Relaxed crystal structures

Hf4Ni15Sn (P4/mmm), relaxed in r2SCAN:
{"group": "P4/mmm", "cell": {"a": 3.692, "c": 18.447}, "sites": [["Hf", "2g", 0, 0, 0.1991], ["Hf", "2g", 0, 0, 0.3995], ["Ni", "1c", 0.5, 0.5, 0], ["Ni", "2e", 0, 0.5, 0.5], ["Ni", "2h", 0.5, 0.5, 0.1997], ["Ni", "2h", 0.5, 0.5, 0.4001], ["Ni", "4i", 0, 0.5, 0.1004], ["Ni", "4i", 0, 0.5, 0.3001], ["Sn", "1a", 0, 0, 0]]}

Ta4WNi15 (I4/m), relaxed in r2SCAN:
{"group": "I4/m", "cell": {"a": 8.027, "c": 7.401}, "sites": [["W", "2a", 0, 0, 0], ["Ta", "8h", 0.2, 0.4009, 0], ["Ni", "2b", 0, 0, 0.5], ["Ni", "8h", 0.2973, 0.0998, 0], ["Ni", "4d", 0, 0.5, 0.25], ["Ni", "16i", 0.0994, 0.198, 0.248]]}

Hf8Ni30Sn2C (P4/mmm), no spin, relaxed in r2SCAN:
{"group": "P4/mmm", "cell": {"a": 5.225, "c": 18.829}, "sites": [["Sn", "1a", 0, 0, 0], ["Sn", "1c", 0.5, 0.5, 0], ["Hf", "2g", 0, 0, 0.1963], ["Hf", "2g", 0, 0, 0.3867], ["Hf", "2h", 0.5, 0.5, 0.1937], ["Hf", "2h", 0.5, 0.5, 0.3959], ["Ni", "2f", 0, 0.5, 0], ["Ni", "4i", 0, 0.5, 0.1951], ["Ni", "4i", 0, 0.5, 0.3922], ["Ni", "8r", 0.2491, 0.2491, 0.0981], ["Ni", "8r", 0.2544, 0.2544, 0.294], ["Ni", "4k", 0.2579, 0.2579, 0.5], ["C", "1b", 0, 0, 0.5]]}

HfTi4Ni15 (P63/mmc), relaxed in r2SCAN:
{"group": "P6_3/mmc", "cell": {"a": 5.09, "c": 20.735}, "sites": [["Hf", "2b", 0, 0, 0.25], ["Ti", "4f", "1/3", "2/3", 0.1508], ["Ti", "4f", "1/3", "2/3", 0.5451], ["Ni", "6h", 0.5065, 0.013, 0.25], ["Ni", "12k", 0.8303, 0.6606, 0.1473], ["Ni", "12k", 0.161, 0.322, 0.0504]]}

Hf5Ni15C (P63mc), no spin, relaxed in r2SCAN:
{"group": "P6_3mc", "cell": {"a": 5.268, "c": 21.612}, "sites": [["Hf", "2a", 0, 0, 0.25], ["Hf", "2b", "1/3", "2/3", 0.1546], ["Hf", "2b", "1/3", "2/3", 0.3473], ["Hf", "2b", "1/3", "2/3", 0.538], ["Hf", "2b", "1/3", "2/3", 0.9483], ["Ni", "6c", 0.5119, 0.4881, 0.2489], ["Ni", "6c", 0.8261, 0.1739, 0.1497], ["Ni", "6c", 0.832, 0.168, 0.3472], ["Ni", "6c", 0.1678, 0.8322, 0.0514], ["Ni", "6c", 0.1546, 0.8454, 0.4442], ["C", "2a", 0, 0, 0.1026]]}

Hf4ZrNi15 (P4/mmm), relaxed in r2SCAN:
{"group": "P4/mmm", "cell": {"a": 3.7, "c": 18.486}, "sites": [["Hf", "2g", 0, 0, 0.2007], ["Hf", "2g", 0, 0, 0.4003], ["Ni", "1c", 0.5, 0.5, 0], ["Ni", "2e", 0, 0.5, 0.5], ["Ni", "2h", 0.5, 0.5, 0.2007], ["Ni", "2h", 0.5, 0.5, 0.4002], ["Ni", "4i", 0, 0.5, 0.1008], ["Ni", "4i", 0, 0.5, 0.3004], ["Zr", "1a", 0, 0, 0]]}

Ti12Ni36C (P4mm), no spin, relaxed in r2SCAN:
{"group": "P4mm", "cell": {"a": 7.118, "c": 10.962}, "sites": [["Ti", "4d", 0.2419, 0.2419, 0.003], ["Ti", "4d", 0.2535, 0.2535, 0.3407], ["Ti", "4d", 0.2513, 0.2513, 0.6687], ["Ni", "1a", 0, 0, 0.9478], ["Ni", "1a", 0, 0, 0.3449], ["Ni", "1a", 0, 0, 0.6703], ["Ni", "1b", 0.5, 0.5, 0.0048], ["Ni", "1b", 0.5, 0.5, 0.3368], ["Ni", "1b", 0.5, 0.5, 0.6702], ["Ni", "2c", 0.5, 0, 0.0027], ["Ni", "2c", 0.5, 0, 0.3418], ["Ni", "2c", 0.5, 0, 0.6636], ["Ni", "4e", 0.2509, 0, 0.1809], ["Ni", "4e", 0.2493, 0, 0.5042], ["Ni", "4e", 0.2639, 0, 0.8261], ["Ni", "4f", 0.2486, 0.5, 0.1706], ["Ni", "4f", 0.2512, 0.5, 0.5039], ["Ni", "4f", 0.2517, 0.5, 0.8375], ["C", "1a", 0, 0, 0.114]]}

Ti4Ni15Si (P4/m), relaxed in r2SCAN:
{"group": "P4/m", "cell": {"a": 7.931, "c": 3.556}, "sites": [["Si", "1a", 0, 0, 0], ["Ti", "4j", 0.1987, 0.4032, 0], ["Ni", "1c", 0.5, 0.5, 0], ["Ni", "4j", 0.2942, 0.0989, 0], ["Ni", "2f", 0, 0.5, 0.5], ["Ni", "4k", 0.0969, 0.1961, 0.5], ["Ni", "4k", 0.3968, 0.2996, 0.5]]}

Ti4Ni15Sb (P4/m), relaxed in r2SCAN:
{"group": "P4/m", "cell": {"a": 8.043, "c": 3.595}, "sites": [["Sb", "1a", 0, 0, 0], ["Ti", "4j", 0.2019, 0.4031, 0], ["Ni", "1c", 0.5, 0.5, 0], ["Ni", "4j", 0.3068, 0.1021, 0], ["Ni", "2f", 0, 0.5, 0.5], ["Ni", "4k", 0.1045, 0.2079, 0.5], ["Ni", "4k", 0.4006, 0.3008, 0.5]]}

Ti16Ni48C (Fm-3m), no spin, relaxed in r2SCAN:
{"group": "Fm-3m", "cell": {"a": 14.346}, "sites": [["C", "4a", 0, 0, 0], ["Ti", "32f", 0.1269, 0.1269, 0.1269], ["Ti", "32f", 0.3752, 0.3752, 0.3752], ["Ni", "24e", 0.1302, 0, 0], ["Ni", "24e", 0.375, 0, 0], ["Ni", "48g", 0.1249, 0.25, 0.25], ["Ni", "96j", 0, 0.1254, 0.2504]]}

HfTi4Ni15 (P4/m), relaxed in r2SCAN:
{"group": "P4/m", "cell": {"a": 8.042, "c": 3.599}, "sites": [["Hf", "1a", 0, 0, 0], ["Ti", "4j", 0.2019, 0.3998, 0], ["Ni", "1c", 0.5, 0.5, 0], ["Ni", "4j", 0.3064, 0.1014, 0], ["Ni", "2f", 0, 0.5, 0.5], ["Ni", "4k", 0.1045, 0.2069, 0.5], ["Ni", "4k", 0.4025, 0.3005, 0.5]]}

HfTi4Ni15 (P4/m), relaxed in BEEF-vdW:
{"group": "P4/m", "cell": {"a": 8.169, "c": 3.654}, "sites": [["Hf", "1a", 0, 0, 0], ["Ti", "4j", 0.2019, 0.3998, 0], ["Ni", "1c", 0.5, 0.5, 0], ["Ni", "4j", 0.3062, 0.1015, 0], ["Ni", "2f", 0, 0.5, 0.5], ["Ni", "4k", 0.1044, 0.2067, 0.5], ["Ni", "4k", 0.4027, 0.3005, 0.5]]}
